Relaxed surfaces of HfZr2O (Pnna)

Miller indices refer to the conventional cell with roughly a = 5.7 Å, b = 5.2 Å, c = 9.8 Å. A slab's termination, or an adsorbate's site, needn't be the most stable one. Unless it was free, the lattice is the bulk crystal's, which may come from another functional.

A (210) slab (12 Hf, 12 O and 24 Zr atoms), relaxed in r2SCAN:
48
Lattice="9.7577 0 0 0 11.7722 0 0 0 22.4369" pbc="T T F"
O 4.082 11.527 7.823
Zr 4.17 9.555 8.415
O 0.913 2.057 8.537
Zr 5.693 3.702 8.541
Zr 8.945 3.606 8.63
O 8.877 7.941 8.564
Zr 0.884 9.441 8.702
Hf 2.416 3.616 8.754
Hf 7.364 9.462 8.759
Hf 2.485 0.485 8.873
Zr 5.719 0.476 8.926
Zr 9.066 0.428 8.978
Zr 0.681 6.296 9.017
Zr 4.095 6.321 9.049
Hf 7.301 6.317 9.031
O 4.069 4.307 10.007
O 5.669 10.224 9.993
Zr 4.117 2.235 10.929
Zr 0.823 2.277 10.992
Hf 7.346 2.279 10.992
Hf 2.431 8.077 11.022
Zr 5.699 8.153 10.985
Zr 8.947 8.159 11.022
O 8.932 0.703 11.194
O 0.825 6.54 11.243
Hf 2.412 4.964 11.445
Zr 8.935 4.966 11.445
Zr 0.811 10.856 11.415
Hf 7.327 10.938 11.415
Zr 5.641 5.008 11.508
Zr 4.059 10.862 11.452
O 5.688 2.936 12.429
O 4.088 8.791 12.443
Hf 2.457 0.926 13.405
Zr 5.663 0.922 13.388
Zr 9.077 0.947 13.42
Zr 0.692 6.815 13.459
Zr 4.039 6.767 13.511
Hf 7.273 6.758 13.564
Hf 7.342 3.627 13.683
Hf 2.394 9.553 13.678
Zr 8.874 9.574 13.735
Zr 0.813 3.637 13.807
Zr 4.065 3.541 13.896
O 8.845 5.185 13.9
O 0.88 11.074 13.873
Zr 5.588 9.46 14.022
O 5.676 7.488 14.613

A (210) slab with H added as an adsorbate (1 H, 12 Hf, 12 O and 24 Zr atoms), relaxed in r2SCAN with the first 31 atoms held:
49
Lattice="9.7577 0 0 0 11.7722 0 0 0 22.4369" pbc="T T F"
O 4.082 11.527 6.573
Zr 4.17 9.555 7.165
O 0.913 2.057 7.287
Zr 5.693 3.702 7.291
O 8.877 7.941 7.314
Zr 8.945 3.606 7.38
Hf 2.416 3.616 7.504
Zr 0.884 9.441 7.452
Hf 7.364 9.462 7.509
Hf 2.485 0.485 7.623
Zr 9.066 0.428 7.728
Zr 5.719 0.476 7.676
Zr 0.681 6.296 7.767
Zr 4.095 6.321 7.799
Hf 7.301 6.317 7.781
O 5.669 10.224 8.743
O 4.069 4.307 8.757
Zr 4.117 2.235 9.679
Zr 0.823 2.277 9.742
Hf 7.346 2.279 9.742
Zr 5.699 8.153 9.735
Hf 2.431 8.077 9.772
Zr 8.947 8.159 9.772
O 8.932 0.703 9.944
O 0.825 6.54 9.993
Hf 2.412 4.964 10.195
Zr 8.935 4.966 10.195
Zr 0.811 10.856 10.165
Zr 4.059 10.862 10.202
Hf 7.327 10.938 10.165
Zr 5.641 5.008 10.258
O 5.689 2.939 11.192
O 4.091 8.796 11.195
Zr 5.671 0.915 12.133
Hf 2.437 0.928 12.164
Zr 9.044 0.947 12.165
Zr 0.699 6.819 12.209
Zr 4.04 6.772 12.265
Hf 7.276 6.752 12.309
Hf 7.352 3.612 12.441
Hf 2.397 9.564 12.431
Zr 8.875 9.571 12.479
Zr 4.069 3.562 12.612
Zr 0.824 3.666 12.582
O 8.858 5.166 12.639
O 0.867 11.081 12.619
Zr 5.589 9.463 12.773
O 5.682 7.49 13.359
H 2.397 2.615 13.475

A (210) slab with H added as an adsorbate (1 H, 12 Hf, 12 O and 24 Zr atoms), relaxed in r2SCAN with the first 31 atoms held:
49
Lattice="9.7577 0 0 0 11.7722 0 0 0 22.4369" pbc="T T F"
O 4.082 11.527 6.573
Zr 4.17 9.555 7.165
O 0.913 2.057 7.287
Zr 5.693 3.702 7.291
O 8.877 7.941 7.314
Zr 8.945 3.606 7.38
Hf 2.416 3.616 7.504
Zr 0.884 9.441 7.452
Hf 7.364 9.462 7.509
Hf 2.485 0.485 7.623
Zr 9.066 0.428 7.728
Zr 5.719 0.476 7.676
Zr 0.681 6.296 7.767
Zr 4.095 6.321 7.799
Hf 7.301 6.317 7.781
O 5.669 10.224 8.743
O 4.069 4.307 8.757
Zr 4.117 2.235 9.679
Zr 0.823 2.277 9.742
Hf 7.346 2.279 9.742
Zr 5.699 8.153 9.735
Hf 2.431 8.077 9.772
Zr 8.947 8.159 9.772
O 8.932 0.703 9.944
O 0.825 6.54 9.993
Hf 2.412 4.964 10.195
Zr 8.935 4.966 10.195
Zr 0.811 10.856 10.165
Zr 4.059 10.862 10.202
Hf 7.327 10.938 10.165
Zr 5.641 5.008 10.258
O 5.69 2.932 11.182
O 4.098 8.78 11.202
Hf 2.456 0.917 12.137
Zr 5.663 0.903 12.225
Zr 9.109 0.954 12.166
Zr 0.685 6.809 12.212
Zr 4.037 6.767 12.262
Hf 7.276 6.766 12.316
Hf 7.338 3.627 12.428
Hf 2.377 9.535 12.415
Zr 8.892 9.557 12.481
Zr 4.058 3.542 12.634
Zr 0.807 3.63 12.555
O 0.886 11.059 12.621
O 8.837 5.181 12.654
Zr 5.541 9.557 12.801
O 5.677 7.544 13.313
H 5.766 11.3 13.749

A (210) slab with H added as an adsorbate (1 H, 12 Hf, 12 O and 24 Zr atoms), relaxed in r2SCAN with the first 31 atoms held:
49
Lattice="9.7577 0 0 0 11.7722 0 0 0 22.4369" pbc="T T F"
O 4.082 11.527 6.573
Zr 4.17 9.555 7.165
O 0.913 2.057 7.287
Zr 5.693 3.702 7.291
O 8.877 7.941 7.314
Zr 8.945 3.606 7.38
Hf 2.416 3.616 7.504
Zr 0.884 9.441 7.452
Hf 7.364 9.462 7.509
Hf 2.485 0.485 7.623
Zr 9.066 0.428 7.728
Zr 5.719 0.476 7.676
Zr 0.681 6.296 7.767
Zr 4.095 6.321 7.799
Hf 7.301 6.317 7.781
O 5.669 10.224 8.743
O 4.069 4.307 8.757
Zr 4.117 2.235 9.679
Zr 0.823 2.277 9.742
Hf 7.346 2.279 9.742
Zr 5.699 8.153 9.735
Hf 2.431 8.077 9.772
Zr 8.947 8.159 9.772
O 8.932 0.703 9.944
O 0.825 6.54 9.993
Hf 2.412 4.964 10.195
Zr 8.935 4.966 10.195
Zr 0.811 10.856 10.165
Zr 4.059 10.862 10.202
Hf 7.327 10.938 10.165
Zr 5.641 5.008 10.258
O 5.69 2.925 11.153
O 4.092 8.796 11.193
Zr 5.677 0.93 12.145
Hf 2.46 0.925 12.155
Zr 9.096 0.947 12.164
Zr 0.694 6.809 12.207
Zr 4.04 6.77 12.26
Hf 7.272 6.759 12.316
Hf 2.395 9.552 12.427
Hf 7.336 3.631 12.468
Zr 8.872 9.58 12.483
Zr 0.796 3.619 12.564
Zr 4.067 3.561 12.621
O 8.836 5.176 12.65
O 0.887 11.074 12.623
Zr 5.592 9.478 12.768
O 5.68 7.502 13.356
H 5.803 2.702 13.55
